KTlI2 (P-3m1)

The formula and the starting structure were drawn at random, so another structure may well be more stable.

Quantum ESPRESSO relaxed the cell in PBE, with GBRV 1.5 ultrasoft PBE pseudopotentials, cutoffs of 45 Ry for the orbitals and 360 Ry for the density, and Gaussian smearing of 0.02 eV. That geometry also served for G0W0@PBE (VASP). A copy was also relaxed with the machine-learned potential SevenNet-l3i5 and r2SCAN (VASP).

The G0W0@PBE gap is rough, as its k-mesh is coarse. Spin-orbit coupling is left out of the properties listed below, though the crystal holds I and Tl. The formation energy's elemental references include the I2 molecule.

The crystal is trigonal (P-3m1). Its primitive cell in fractional coordinates:
a, b, c = 4.957, 4.957, 8.59 Å; α, β, γ = 90°, 90°, 120°
K 0 0 0.5
I 0.6667 0.3333 0.2501
I 0.3333 0.6667 0.7499
Tl 0 0 0

K has 6 I at 3.58 Å; Tl has 6 I at 3.58 Å.

Property | Method and value
Band gap (eV) | PBE gives 2.97, G0W0@PBE gives 4.56, r2SCAN gives 3.42
Formation energy (eV/atom) | PBE gives −1.172, SevenNet-l3i5 gives −1.182, r2SCAN gives −1.330
Volume per atom (Å³) | PBE gives 45.70, SevenNet-l3i5 gives 45.65, r2SCAN gives 44.45
Bulk modulus (GPa) | PBE gives 12, SevenNet-l3i5 gives 13
Harmonic-mean electron mass (m_e) | PBE gives 0.381
Harmonic-mean hole mass (m_e) | PBE gives 1.23
Mean electronic permittivity | PBE gives 3.83

In PBE the gap is direct; the valence edge is mainly I p; the conduction edge is mainly Tl p. LDA in the program VASP disagrees on the volume per atom, giving 39.50 Å³.

At 0 K, PBE finds no imaginary vibration at the zone centre.

Computing times, on virtual CPUs of a shared server
Method | k-points | One run
PBE (Quantum ESPRESSO) | 6×6×3 | 2.5 min on 1 CPU
r2SCAN (VASP) | 6×6×3 | not given
PBE0 (VASP) | 4×4×2 | not given
G0W0@PBE (VASP) | 3×3×2 | not given
SevenNet-l3i5 | n/a | under 1 s on 1 CPU
One run is the wall time to compute the 4-atom cell from scratch, at fixed geometry with those k-points, plus any analysis of its bands, orbitals and charges, which differs between methods.